Relaxed surfaces of Al11O15N (P1)

Miller indices refer to the conventional cell with roughly a = 5.6 Å, b = 5.7 Å, c = 8.0 Å, alpha = 89.8°, beta = 88.9°, gamma = 89.8°. A slab's termination, or an adsorbate's site, needn't be the most stable one. Unless it was free, the lattice is the bulk crystal's, which may come from another functional.

A (001) slab (22 Al, 2 N and 30 O atoms), relaxed in r2SCAN with the first 20 atoms held:
54
Lattice="5.5802 0 0 0.023 5.6421 0 0 0 28.7243" pbc="T T F"
N 3.005 5.509 11.744
O 3.001 2.881 11.765
Al 1.646 4.246 11.824
Al 4.367 4.247 11.831
O 0.219 2.925 11.894
O 0.225 5.514 11.888
Al 3.034 1.349 12.765
O 4.549 1.407 13.672
O 1.516 4.198 13.72
O 1.543 1.395 13.835
O 4.494 4.209 13.777
Al 0.152 0.021 13.893
Al 0.169 2.771 13.894
Al 2.982 4.227 14.83
O 0.395 2.772 15.686
O 0.415 5.64 15.689
Al 1.684 1.391 15.767
O 2.975 2.784 15.821
O 2.968 0.002 15.866
Al 0.399 4.201 16.69
O 0.478 0.035 7.714
O 0.186 3.186 7.657
O 2.608 2.682 7.955
Al 1.702 4.267 7.996
O 3.141 5.347 7.957
Al 1.082 1.68 8.072
Al 4.713 4.55 8.124
O 1.568 1.396 9.828
Al 3.042 2.742 9.816
O 1.774 4.197 9.849
O 4.318 4.158 9.846
Al 3.01 0.017 9.916
O 4.29 1.391 9.871
Al 0.125 1.393 10.963
O 1.796 1.42 17.637
Al 3.208 0.036 17.745
O 4.424 1.428 17.747
Al 3.207 2.788 17.675
O 4.479 4.199 17.706
O 1.838 4.179 17.785
Al 0.318 1.411 18.682
O 3.152 2.878 19.642
N 3.156 5.561 19.631
O 0.355 2.914 19.662
Al 1.817 4.261 19.746
O 0.366 5.549 19.655
Al 4.481 4.26 19.796
Al 3.152 1.353 20.787
Al 0.361 0.017 21.56
Al 0.371 2.805 21.564
O 1.559 4.22 21.572
O 4.768 4.227 21.599
O 1.594 1.415 21.693
O 4.711 1.419 21.689

A (1-10) slab (33 Al, 3 N and 45 O atoms), relaxed in r2SCAN with the first 29 atoms held:
81
Lattice="7.8717 0 0 -0.1276 7.9507 0 0 0 25.8288" pbc="T T F"
Al 6.79 1.033 10.919
Al 2.782 4.949 10.951
O 3.998 0.064 11.793
O 2.014 2.085 11.782
O 7.706 4.116 11.782
O 5.851 5.904 11.781
Al -0.022 6.081 11.829
Al 3.857 1.916 11.904
N 5.764 2.106 11.939
Al 5.813 3.96 11.864
O 7.6 7.89 11.942
O 3.922 3.98 11.969
O 1.773 5.949 11.966
Al 0.974 3.081 12.788
Al 4.829 7 12.841
Al 0.096 0.093 13.755
Al 5.875 2.043 13.794
O 3.92 2.081 13.849
O 5.778 3.974 13.788
O 1.961 4.125 13.787
O -0.057 6.089 13.774
O 5.964 0.132 13.921
O 7.823 2.012 13.886
Al 3.769 3.986 13.931
O 3.797 5.948 13.892
Al 1.878 6.022 13.853
O 1.77 7.92 13.919
Al 2.894 1.018 14.91
Al 6.775 5.053 14.878
O 6.033 1.93 7.659
O 4.073 3.73 7.758
O 2.041 6.018 7.806
O 7.726 0.102 7.864
N 5.487 5.945 7.895
Al 5.754 7.936 7.931
O 4.086 0.299 8.037
Al 0.002 1.95 7.974
O 7.643 3.781 7.994
Al 5.864 3.945 7.975
Al 3.653 5.506 8.011
O 1.838 2.007 8.08
Al 3.634 2.038 8.11
Al 0.933 7.002 8.669
O 1.954 0.045 9.842
Al 0.029 4.073 9.751
Al 5.789 5.995 9.773
O -0.021 2.05 9.913
O 5.974 4.152 9.937
O 3.818 5.986 9.936
O 7.752 5.973 9.917
Al 3.64 7.903 9.891
O 5.697 7.867 9.87
Al 1.828 1.917 9.959
O 3.705 1.873 9.984
O 1.794 3.892 10.016
Al 3.956 6.054 15.695
O 7.808 0.202 15.808
O 5.936 1.986 15.814
Al 0.063 2.171 15.791
O 4.027 0.023 15.902
Al 5.963 0.063 15.87
O 1.895 2.005 15.905
O 7.738 3.991 15.899
O 3.893 4.174 15.937
O 2.045 6.124 15.912
N 5.788 6.136 15.925
Al 4.954 3.077 16.942
Al 0.863 7.249 16.897
Al 2.264 5.187 17.469
Al 1.969 2.068 17.696
O 0.103 2.191 17.66
Al 7.806 3.989 17.716
Al 5.597 5.976 17.726
Al 3.933 0.159 17.759
O 3.874 1.985 17.839
O 2.103 0.237 17.937
O 0.461 5.813 17.857
O 3.741 6.103 17.855
O 5.573 7.768 17.92
O 5.986 4.228 18.011
O 1.809 3.761 18.261

A (21-1) slab (55 Al, 5 N and 75 O atoms), relaxed in r2SCAN with the first 47 atoms held:
135
Lattice="9.6972 0 0 3.2116 10.7656 0 0 0 25.5981" pbc="T T F"
Al 8.158 0.507 10.705
O 0.886 2.673 10.918
O 1.747 5.384 10.901
O 2.456 8.104 10.978
O 4.848 0.031 11.137
O 5.733 2.827 11.051
O 6.503 5.309 11.067
O 3.391 10.728 11.052
O 7.219 8.081 11.16
Al 6.61 9.776 11.518
Al 4.805 4.434 11.707
O 2.428 0.65 12.102
O 3.335 3.429 12.082
O 4.195 6.114 12.126
O 4.897 8.926 12.139
N 8.02 3.471 12.174
O 8.939 6.152 12.248
O 7.325 0.756 12.294
O 9.677 8.864 12.298
Al 9.716 2.965 12.511
Al 11.326 8.363 12.577
Al 8.218 7.87 12.679
Al 7.379 5.108 12.778
Al 4.132 10.524 12.84
Al 8.961 10.543 12.793
Al 6.563 2.466 12.909
Al 3.374 1.944 13.007
Al 4.968 7.356 13.078
O 5.043 1.467 13.274
O 7.392 9.522 13.292
O 9.798 1.392 13.441
O 5.751 4.187 13.351
O 6.686 6.811 13.426
O 12.24 9.676 13.424
O 10.514 4.164 13.533
O 11.355 6.88 13.511
Al 9.906 5.859 13.891
Al 8.1 0.517 14.08
O 7.49 2.197 14.499
O 8.193 5.009 14.513
O 8.935 7.499 14.476
N 4.829 10.319 14.547
O 9.842 10.278 14.455
O 2.537 2.235 14.622
O 3.275 4.947 14.672
O 4.135 7.605 14.667
Al 6.525 9.814 14.884
O 3.036 0.493 7.228
O 5.139 8.738 7.232
N 7.739 0.582 7.323
O 4.108 3.319 7.29
O 4.779 5.936 7.31
O 9.505 5.97 7.439
O 8.677 3.324 7.612
O 10.302 8.607 7.723
Al 9.352 0.059 7.867
Al 3.809 1.802 7.879
Al 7.289 2.182 8.029
Al 11.089 5.57 8.032
Al 4.328 7.428 7.983
Al 6.297 9.731 7.964
Al 8.121 4.974 8.125
Al 9.656 10.265 8.124
Al 4.843 4.526 8.216
Al 8.869 7.642 8.229
O 8.012 9.28 8.191
O 5.519 1.289 8.592
O 6.554 3.94 8.64
O 2.495 6.793 8.594
O 0.653 1.256 8.739
O 1.535 3.973 8.719
O 7.431 6.576 8.655
O 3.085 9.329 8.778
Al 9.744 2.949 9.043
Al 11.224 8.416 9.272
O 3.206 1.989 9.737
O 8.044 2.076 9.799
O 8.866 4.577 9.812
O 9.813 7.29 9.774
N 4.749 7.394 9.791
O 10.494 10.081 9.808
O 4.011 4.668 9.936
O 5.635 10.087 9.869
Al 6.442 6.885 10.105
Al 1.66 0.981 10.265
Al 4.892 1.495 10.25
Al 4.094 9.037 10.323
Al 2.439 3.736 10.411
Al 7.31 3.68 10.463
Al 3.297 6.406 10.495
Al 9.781 5.847 10.708
Al 4.926 4.457 14.872
Al 1.789 3.944 15.055
Al 2.564 6.578 15.148
Al 0.957 1.206 15.165
Al 7.458 6.592 15.221
Al 9.801 8.806 15.325
Al 3.393 9.352 15.281
Al 8.237 3.441 15.473
O 9.052 0.264 15.74
O 10.708 5.61 15.651
O 9.966 2.903 15.786
O 4.911 2.998 15.805
O 5.827 5.747 15.755
O 6.66 8.241 15.78
O 11.493 8.341 15.846
O 4.126 0.22 15.862
Al 3.495 1.937 16.307
Al 4.941 7.35 16.523
O 1.857 1.116 16.915
O 2.55 3.51 16.884
O 7.287 3.715 16.943
O 3.443 6.356 16.855
O 4.33 9.041 16.894
N 8.174 6.361 17.017
O 9.165 9.091 17.007
Al 5.132 0.051 17.376
O 6.673 1.04 17.353
Al 5.831 2.689 17.355
Al 9.882 5.806 17.443
Al 6.615 5.375 17.476
Al 7.451 8.024 17.504
Al 5.385 10.264 17.528
Al 8.384 0.596 17.555
Al 10.503 2.809 17.604
Al 3.562 4.78 17.563
Al 10.963 8.517 17.697
O 4.401 1.658 17.881
O 5.955 7.05 17.987
O 5.17 4.355 18.114
O 6.949 9.703 18.13
O 10.255 4.36 18.248
O 9.405 1.714 18.29
O 10.683 7.021 18.335
O 11.647 9.87 18.362

A (-211) slab (55 Al, 5 N and 75 O atoms), relaxed in r2SCAN with the first 48 atoms held:
135
Lattice="9.6726 0 0 -3.1933 10.8169 0 0 0 25.6002" pbc="T T F"
Al 4.915 2.995 10.643
Al 3.303 8.37 10.713
O 6.559 3.519 10.934
O 5.731 6.209 10.935
O 7.326 0.794 11.019
N 1.659 3.597 11.097
O 0.954 6.128 11.111
O 5.013 8.925 11.059
O 2.355 0.757 11.165
O 0.026 8.89 11.159
Al -1.434 9.884 11.535
Al 0.016 4.382 11.696
O -0.684 2.71 12.115
O -1.46 5.434 12.09
O -2.387 8.265 12.13
O -3.15 10.725 12.147
O 3.203 5.414 12.199
O 4.835 0.002 12.33
O 4.089 2.722 12.267
O 2.457 8.111 12.293
Al 6.485 0.523 12.608
Al 4.908 5.974 12.559
Al 3.356 0.988 12.686
Al 2.482 3.711 12.76
Al 0.913 9.129 12.812
Al 5.718 9.087 12.822
Al 1.636 6.447 12.93
Al -1.479 6.929 13.011
Al 0.102 1.487 13.081
O 0.165 7.452 13.302
O -0.663 10.143 13.303
O 1.812 2.042 13.427
O 0.932 4.728 13.387
O 6.498 2.007 13.527
O 5.633 4.691 13.533
N 4.938 7.53 13.466
O 4.233 10.062 13.48
Al 5.038 3.001 13.904
Al 3.295 8.316 14.065
O 4.085 1.382 14.499
O 3.322 3.842 14.515
O 2.595 6.643 14.483
O 1.819 9.368 14.458
O 7.368 6.655 14.635
O 6.482 9.348 14.568
O 8.929 1.228 14.661
O 8.113 3.935 14.698
Al -1.486 9.908 14.927
O 0.746 0.428 7.319
O -0.648 5.62 7.287
O -1.802 8.44 7.293
O -0.462 2.898 7.393
O 4.731 2.944 7.49
O 2.92 8.281 7.469
O 3.814 5.615 7.622
O 5.423 0.21 7.684
Al -1.07 7.091 7.926
Al 9.091 1.265 7.993
Al 6.346 3.383 8.014
Al 4.51 8.908 8.013
Al 3.304 3.916 8.134
Al 2.39 6.652 8.124
Al -1.694 9.954 8.075
Al -0.065 4.321 8.221
Al 1.567 9.419 8.233
Al 4.014 1.212 8.253
O 0.014 10.347 8.34
O 2.593 2.312 8.637
O 1.685 4.929 8.58
O 0.749 7.629 8.611
N 4.878 10.535 8.614
O 6.421 4.976 8.715
O 7.252 2.142 8.803
O 5.464 7.641 8.78
Al 4.909 5.935 9.081
Al 6.42 0.496 9.223
O 2.561 9.569 9.743
O -0.071 1.493 9.836
O 4.921 1.499 9.794
O 4.042 4.344 9.809
O 3.18 6.788 9.827
O -1.6 6.933 9.752
O -0.852 4.198 9.932
O -2.406 9.599 9.892
Al 1.646 2.041 10.164
Al 0.074 7.415 10.304
Al 6.504 7.921 10.325
Al 5.7 10.627 10.355
Al 2.431 5.143 10.489
Al 7.28 5.139 10.483
Al 8.05 2.493 10.554
Al 0.07 4.465 14.959
Al 6.627 4.93 15.087
Al 2.544 2.234 15.218
Al 7.423 2.304 15.205
Al 5.734 7.602 15.195
Al 4.92 0.028 15.333
Al 4.968 10.33 15.339
Al 3.334 5.413 15.521
O 5.831 3.22 15.672
N 1.783 0.645 15.839
O 0.996 3.166 15.787
O 5.075 5.883 15.842
O 0.136 5.985 15.764
O 4.225 8.63 15.772
O -0.718 8.667 15.841
O 6.596 0.482 15.893
Al -1.342 6.966 16.277
Al 0.136 1.485 16.563
O 7.439 5.447 16.718
O 8.262 2.481 16.885
O 6.678 7.851 16.85
O 5.934 10.605 16.902
O 3.357 2.574 17.032
O 2.395 5.112 17.02
O 1.099 10.504 16.99
Al 0.885 6.158 17.41
O 1.819 7.788 17.409
Al 0.28 8.816 17.39
Al 2.611 0.803 17.503
Al 1.586 3.544 17.523
Al -2.617 9.424 17.524
Al 5.173 3.011 17.56
Al 3.557 8.166 17.609
Al 6.046 0.187 17.732
Al 5.776 5.897 17.68
Al 7.948 4.053 17.798
O -0.498 7.251 17.886
O 1.196 1.87 18.067
O 0.122 4.521 18.075
O 4.54 6.937 18.249
O -1.073 9.948 18.195
O 5.443 1.568 18.418
N 6.147 4.264 18.402
O 3.628 9.682 18.379

A (101) slab (33 Al, 3 N and 45 O atoms), relaxed in r2SCAN with the first 37 atoms held:
81
Lattice="5.6421 0 0 -0.0016 9.5568 0 0 0 28.3647" pbc="T T F"
Al 1.421 0.733 11.608
Al 4.239 5.57 11.555
O 0.014 6.422 12.145
O 2.796 6.387 12.117
O 5.537 1.549 12.207
O 2.949 1.551 12.214
O 1.426 3.722 12.198
O 4.228 3.845 12.202
O 1.429 8.583 12.213
O 4.181 8.673 12.29
Al 4.275 0.687 13.345
Al 0.044 3.228 13.302
Al 2.795 3.227 13.307
Al 2.799 7.738 13.335
Al 0.055 7.799 13.388
O 4.227 2.322 14.313
O 1.424 2.396 14.41
O 2.914 9.424 14.432
N 5.542 9.41 14.414
O 0.022 4.572 14.519
O 2.797 4.574 14.51
O 4.214 7.111 14.458
O 1.453 7.197 14.46
Al 1.384 0.668 15.032
Al 4.225 5.402 15.079
Al 1.421 3.906 15.623
Al 4.285 8.706 15.589
Al 4.262 2.405 16.151
Al 1.443 7.125 16.203
O 2.819 3.221 16.712
O 0.037 3.256 16.741
O 1.448 0.556 16.793
O 4.25 0.68 16.798
O 1.452 5.418 16.808
O 2.97 7.942 16.809
O 5.559 7.94 16.802
O 4.203 5.507 16.886
O 0.391 0.455 7.53
Al 5.232 8.479 7.49
O 4.266 6.899 7.615
O 1.036 7.271 7.61
O 3.432 9.174 7.635
O 3.511 2.505 7.782
Al 2.686 7.618 8.106
Al 2.921 1.05 8.542
Al 5.541 6.359 8.847
Al 4.013 3.733 8.935
Al 0.113 1.358 8.962
N 5.528 3.002 9.699
O 4.264 5.366 9.699
O 1.589 0.83 9.829
O 1.237 5.579 9.819
O 4.249 0.734 9.895
O 2.702 7.83 9.884
O 5.555 7.852 9.872
O 2.854 3.177 10.121
Al 1.303 3.912 10.449
Al 4.135 8.591 10.543
Al 4.212 2.329 11.034
Al 1.421 7.012 11.005
Al 2.846 4.651 17.909
Al 2.82 9.526 17.916
Al 0.025 0.016 18.003
Al 0.034 4.663 17.969
Al 4.263 7.138 18.061
O 2.821 6.291 18.823
O 4.243 8.767 18.811
O 2.849 1.467 18.862
O 1.422 8.79 18.949
O 1.475 3.969 19.002
O 4.243 3.974 19.075
N 5.529 6.224 19.18
Al 1.412 7.125 19.338
O 5.572 1.531 19.402
Al 1.488 2.264 19.536
Al 4.038 2.327 19.778
Al 4.646 5.25 20.504
O 2.616 2.707 20.93
Al 1.897 4.338 21.085
O 3.126 5.483 21.32
O 0.22 4.381 21.409

A (01-1) slab (33 Al, 3 N and 45 O atoms), relaxed in r2SCAN with the first 29 atoms held:
81
Lattice="5.5802 0 0 -0.1817 9.6955 0 0 0 27.5208" pbc="T T F"
Al 5.408 8.088 11.401
Al 2.893 3.294 11.54
Al 0.019 1.644 12.049
Al 2.642 6.479 12.036
O 4.122 2.389 12.604
O 2.651 4.81 12.582
O 4.153 7.344 12.637
O 2.842 0.057 12.733
O 1.486 2.505 12.672
O 0.075 4.956 12.681
O 1.175 7.397 12.661
O -0.121 9.622 12.694
Al 5.415 6.401 13.749
Al 2.895 1.756 13.814
Al 1.367 4.079 13.767
Al 1.306 8.908 13.807
Al 4.026 8.902 13.804
O 1.51 0.802 14.836
O -0.115 8.115 14.799
O 4.181 0.834 14.888
O 2.658 3.222 14.866
O 0.077 3.338 14.936
O 1.225 5.645 14.898
N 2.664 8.235 14.879
O 4.231 5.77 15.003
Al 0.082 1.689 15.508
Al 2.717 6.54 15.486
Al 5.431 4.793 15.981
Al 2.735 9.694 16.12
Al 2.786 0.111 7.888
Al 5.476 4.883 7.898
O 1.316 0.907 8.076
O 4.261 0.892 8.086
O 1.326 5.763 8.145
O 4.04 5.763 8.14
O -0.042 3.227 8.198
O 2.762 3.341 8.219
O 2.641 8.127 8.154
O -0.143 8.154 8.286
Al 0.012 0.096 9.051
Al 1.418 2.476 9.129
Al 4.111 2.46 9.105
Al 2.694 4.903 9.081
Al 1.262 7.344 9.072
Al 4.035 7.344 9.051
O 0.001 1.634 10.216
O 2.673 6.552 10.201
N 2.777 1.794 10.29
O 1.42 4.104 10.294
O 4.089 4.134 10.333
O -0.111 6.602 10.318
O 1.171 8.883 10.347
O 4.101 8.879 10.348
Al 2.815 0.133 10.94
Al -0.023 4.899 10.968
Al 2.675 3.252 16.622
Al -0.143 7.996 16.694
O 2.654 1.534 17.188
O -0.005 1.75 17.237
O 4.186 4.002 17.183
O 1.198 4.06 17.225
O 3.921 8.782 17.177
O 1.391 8.927 17.189
O -0.067 6.309 17.251
O 2.685 6.373 17.321
Al 1.239 0.842 18.071
Al 2.757 7.879 18.313
Al 5.41 3.208 18.366
Al 1.326 5.574 18.567
Al 4.09 5.598 18.659
O -0.037 9.631 19.046
O -0.082 4.729 19.309
O 1.354 7.343 19.374
O 4.103 7.302 19.397
N 2.698 4.744 19.463
O 1.323 2.044 19.616
O 4.312 2.258 19.817
Al 2.765 3.079 19.85
Al -0.077 8.184 20.058
Al 5.463 1.026 20.386
O 5.301 9.339 21.426

A (10-2) slab (44 Al, 4 N and 60 O atoms), relaxed in r2SCAN with the first 42 atoms held:
108
Lattice="5.6421 0 0 0.0666 13.7861 0 0 0 26.6509" pbc="T T F"
O 2.776 5.789 11.069
O 5.643 5.798 11.071
Al 2.801 9.209 11.085
O 1.454 10.332 11.631
Al 1.4 6.899 11.741
O 4.216 10.33 11.717
Al 1.444 12.075 11.711
Al 4.231 0.026 11.765
Al 1.34 1.713 11.791
O 4.207 3.478 11.787
O 1.405 3.474 11.911
Al 0.023 4.576 12.409
Al 2.774 4.581 12.411
O 2.798 7.985 12.431
O 5.658 8.014 12.396
O 2.872 1.109 12.59
N 5.5 1.091 12.603
O 1.403 5.68 13.247
Al 4.24 7.42 13.245
Al 4.243 2.263 13.313
O 4.206 5.583 13.32
O 4.205 12.75 13.331
Al 4.227 10.943 13.429
O 1.453 12.673 13.421
O 2.928 3.48 14.081
O 5.516 3.473 14.084
Al 0.013 0.059 14.21
Al 2.757 0.005 14.27
O 2.798 10.371 14.254
O 5.666 10.38 14.257
O 1.411 1.127 14.816
O 4.172 1.125 14.902
Al 1.4 2.87 14.897
Al 1.423 11.481 14.927
Al 4.254 4.607 14.951
Al 1.363 6.294 14.977
O 4.229 8.06 14.973
O 1.427 8.055 15.097
Al 0.046 9.157 15.595
Al 2.797 9.162 15.596
O 2.821 12.567 15.617
O 5.681 12.596 15.582
O 4.211 3.81 6.993
O 1.389 3.722 7.253
Al 4.213 2.111 7.37
O 5.281 8.235 7.704
O 0.009 1.232 7.79
O 2.777 1.24 7.802
O 2.328 9.072 7.794
Al 2.779 4.677 7.961
Al 5.643 4.678 7.956
O 1.411 6.012 8.126
Al 1.198 7.776 8.344
Al 1.392 2.365 8.491
Al 4.061 9.148 8.55
O 4.21 5.685 8.579
Al 1.53 10.733 8.617
O 1.495 12.567 8.619
O 4.281 12.737 8.725
Al 0.093 13.719 9.096
Al 2.859 13.752 9.157
O 2.798 3.383 9.294
O 5.616 3.376 9.29
N 5.549 10.254 9.311
O 2.993 10.412 9.583
O 1.382 1.056 10.011
Al 4.207 2.815 10.126
Al 4.316 11.534 10.079
O 4.18 1.031 10.164
Al 4.199 6.359 10.194
O 1.386 8.101 10.246
O 4.109 8.168 10.15
O 5.582 12.649 10.945
Al 0.049 9.252 10.982
O 2.957 12.715 10.967
O 2.864 5.728 15.794
N 5.569 5.696 15.842
Al 4.262 11.994 16.399
Al 4.172 1.755 16.523
O 4.161 3.539 16.528
O 1.412 10.228 16.489
O 4.228 10.161 16.52
Al 4.242 6.779 16.553
O 1.413 3.467 16.666
O 2.95 8.048 17.328
O 5.488 8.06 17.293
O 2.799 1.199 17.433
O 5.561 1.22 17.432
Al 5.621 4.64 17.481
Al 2.81 4.583 17.561
Al 1.379 7.245 17.555
O 4.181 5.659 18.007
Al 4.26 9.215 18.105
Al 1.377 2.28 18.184
O 1.42 5.654 18.151
O 4.248 12.59 18.214
Al 1.367 10.756 18.301
O 1.436 12.529 18.542
Al 0.014 0.024 18.764
Al 2.723 0.026 18.777
O 2.777 3.34 18.907
O 5.643 3.38 18.862
O 2.929 10.206 18.954
N 5.543 10.086 19.105
Al 4.227 2.497 19.29
O 1.363 0.982 19.495
Al 4.262 11.242 19.511
O 4.198 0.786 19.714

A (1-11) slab (33 Al, 3 N and 45 O atoms), relaxed in r2SCAN with the first 32 atoms held:
81
Lattice="7.9517 0 0 -3.8058 8.7663 0 0 0 24.7072" pbc="T T F"
O 1.967 0.887 10.515
O 4.159 5.111 10.463
Al -1.862 5.167 10.498
O 6.051 0.645 10.598
O 0.051 5.162 10.638
Al -2.851 8.286 10.95
O 4.02 2.624 11.406
Al 0.122 7.024 11.395
O 2.077 6.964 11.386
Al 2.166 2.475 11.454
O -1.798 6.863 11.459
O 0.103 2.533 11.557
Al 3.096 5.523 11.894
N 2.006 4.162 12.348
Al 0.153 4.267 12.317
O -1.789 4.366 12.274
Al 2.174 8.653 12.33
O 4.072 8.73 12.294
O 0.275 8.554 12.353
Al 5.049 2.991 12.766
O 0.027 5.995 13.099
Al 0.094 1.51 13.239
O 6.085 1.58 13.23
O 2.001 1.654 13.219
O 4.204 5.882 13.221
Al -1.934 6.13 13.22
Al 3.048 0.245 13.695
O 0.139 3.367 14.017
Al 2.071 3.423 14.053
O 2.093 7.91 14.069
O 3.984 3.418 14.193
O -1.774 7.668 14.153
O 6.072 2.731 6.851
Al 5.26 1.496 7.606
O 1.77 0.033 7.826
O 6.177 0.005 7.859
Al -1.724 4.191 7.87
O 0.027 4.473 7.857
O 4.248 4.238 8.065
Al -0.025 0.147 8.153
Al -1.089 7.435 8.515
O 3.83 1.685 8.552
N -2.033 5.974 8.68
O 0.175 1.716 8.831
Al 4.049 5.83 8.808
O 2.271 6.12 8.814
Al 2.047 1.611 8.878
Al 1.112 4.775 9.119
O 4.063 7.753 9.519
O 2.162 3.303 9.609
Al 4.089 3.3 9.647
O 0.24 7.671 9.592
Al 2.075 7.802 9.617
O 6.01 3.388 9.678
Al 7.04 2.044 10.228
Al 1.093 6.548 14.524
O -0.045 0.829 14.923
Al 6.051 0.756 14.95
O 4.081 0.804 15.022
O -1.905 5.22 14.985
O 2.142 5.189 14.976
Al 4.085 5.182 15.082
Al -0.816 3.799 15.598
O 2.118 2.35 15.767
Al -1.807 6.974 15.796
O 0.026 6.924 15.891
N 5.97 2.447 15.981
Al 3.992 2.532 16.079
O 4.394 6.756 16.074
Al 1.01 1.061 16.352
O 1.976 8.524 16.534
O 3.691 4.205 16.632
Al 0.136 8.606 16.626
O 0.358 4.186 16.811
O -1.655 8.505 16.759
Al 1.987 4.826 16.895
Al 3.284 7.52 17.206
Al 6.07 1.359 17.421
O 4.27 1.34 17.63
O -0.241 0.586 17.685
O 2.334 6.247 17.845

A (-122) slab (55 Al, 5 N and 75 O atoms), relaxed in r2SCAN with the first 51 atoms held:
135
Lattice="9.6726 0 0 3.1223 12.1308 0 0 0 25.3208" pbc="T T F"
O 0.732 1.657 10.58
O 2.198 7.676 10.648
Al 11.145 9.286 10.61
O 9.559 6.412 10.947
O 8.128 0.427 11.123
Al 6.332 3.336 11.09
O 3.141 0.34 11.183
O 4.678 6.381 11.15
Al 7.873 9.452 11.188
O 2.374 5.264 11.543
Al 4.758 9.796 11.536
Al 8.798 2.17 11.56
O 7.27 5.095 11.639
O 8.694 11.174 11.646
O 3.851 11.394 11.605
Al 6.329 6.64 11.681
O 4.855 3.959 12.026
Al 3.2 6.972 12.017
Al 1.681 0.924 12.07
O 9.519 3.879 12.103
O 6.403 10.05 12.078
N 11.175 10.017 12.257
Al 9.618 7.146 12.629
O 8.832 8.702 12.561
Al 11.955 11.656 12.646
O 7.248 2.627 12.663
Al 1.551 4.122 12.722
O 3.932 8.623 12.692
Al 7.15 11.695 12.663
O 2.276 2.512 12.76
O 9.637 1.248 13.059
O 11.328 7.393 13.234
Al 9.533 10.303 13.202
O 4.756 1.217 13.262
Al 7.951 4.288 13.299
O 6.341 7.306 13.295
Al 4.836 4.631 13.648
O 2.452 0.099 13.655
O 3.929 6.23 13.716
Al 11.998 9.136 13.672
Al 6.407 1.476 13.793
O 8.773 6.01 13.758
O 10.47 12.061 13.751
Al 3.278 1.808 14.128
O 8.056 10.925 14.137
O 6.481 4.885 14.19
Al 4.881 7.89 14.182
O 3.047 10.845 14.214
N 1.58 4.852 14.368
Al 9.696 1.981 14.74
O 8.91 3.538 14.673
O 2.667 7.178 6.624
Al 11.221 8.314 7.221
O 5.413 5.671 7.309
O 10.004 9.682 7.271
O 2.692 9.895 7.255
Al 4.022 6.661 7.584
O 6.349 2.856 7.819
O 4.831 8.318 7.848
Al 11.091 10.981 7.981
N 7.74 8.318 8.117
Al 6.437 4.721 8.255
O 8.6 0.609 8.418
O 3.883 0.992 8.436
O 10.397 7.203 8.479
Al 3.947 9.783 8.479
Al 8.686 9.866 8.483
Al 7.564 2.03 8.75
O 4.578 11.522 8.918
O 9.554 11.472 8.887
Al 4.732 2.407 8.969
O 7.898 5.553 8.979
O 3.227 5.807 9.035
Al 6.17 8.511 9.022
Al 8.722 7.19 9.184
Al 6.272 11.936 9.431
O 10.412 4.494 9.515
O 7.134 10.332 9.472
O 11.996 10.428 9.569
O 5.467 4.151 9.66
Al 1.608 6.19 9.719
Al 1.568 3.038 9.758
O 3.249 3.178 9.772
Al 3.117 12.092 9.858
O 4.736 9.157 9.997
N 8.042 3.045 10.137
O 9.394 9.113 10.058
O 5.848 1.68 10.255
Al 8.767 4.747 10.414
Al 6.432 0.052 10.485
Al 3.966 4.824 10.454
O 7.063 7.84 10.566
O 4.081 3.426 14.793
Al 7.242 6.426 14.798
Al 2.345 6.457 14.82
Al 4.745 11.242 14.798
O 10.415 9.637 14.866
O 5.293 9.556 14.984
O 3.141 8.277 15.202
O 1.756 2.056 15.28
O 6.381 2.084 15.358
Al 11.132 11.332 15.443
Al 9.634 5.045 15.493
O 7.924 8.103 15.549
Al 9.614 8.238 15.571
O 8.883 0.823 15.757
O 5.644 7.177 15.756
Al 8.084 11.541 15.81
Al 2.385 4.037 15.941
O 10.492 6.844 15.86
O 4.054 0.954 15.975
Al 6.462 8.825 16.201
Al 4.907 2.7 16.292
O 7.979 5.477 16.257
O 3.269 5.688 16.318
Al 3.681 9.48 16.427
O 9.7 11.9 16.457
N 4.801 11.748 16.615
O 10.439 4.018 16.828
Al 2.452 1.455 16.867
Al 7.175 1.525 16.863
Al 4.789 6.154 16.928
O 7.248 10.336 16.871
O 12.119 10.645 16.901
O 3.343 3.009 17.138
Al 9.712 0.301 17.364
O 6.239 2.99 17.48
O 5.059 9.088 17.504
Al 7.208 4.603 17.708
Al 5.779 10.747 17.818
O 8.45 1.411 18.059
O 1.155 1.627 18.085
Al 9.629 2.996 18.093
O 5.839 5.619 18.086
O 8.497 4.093 18.723
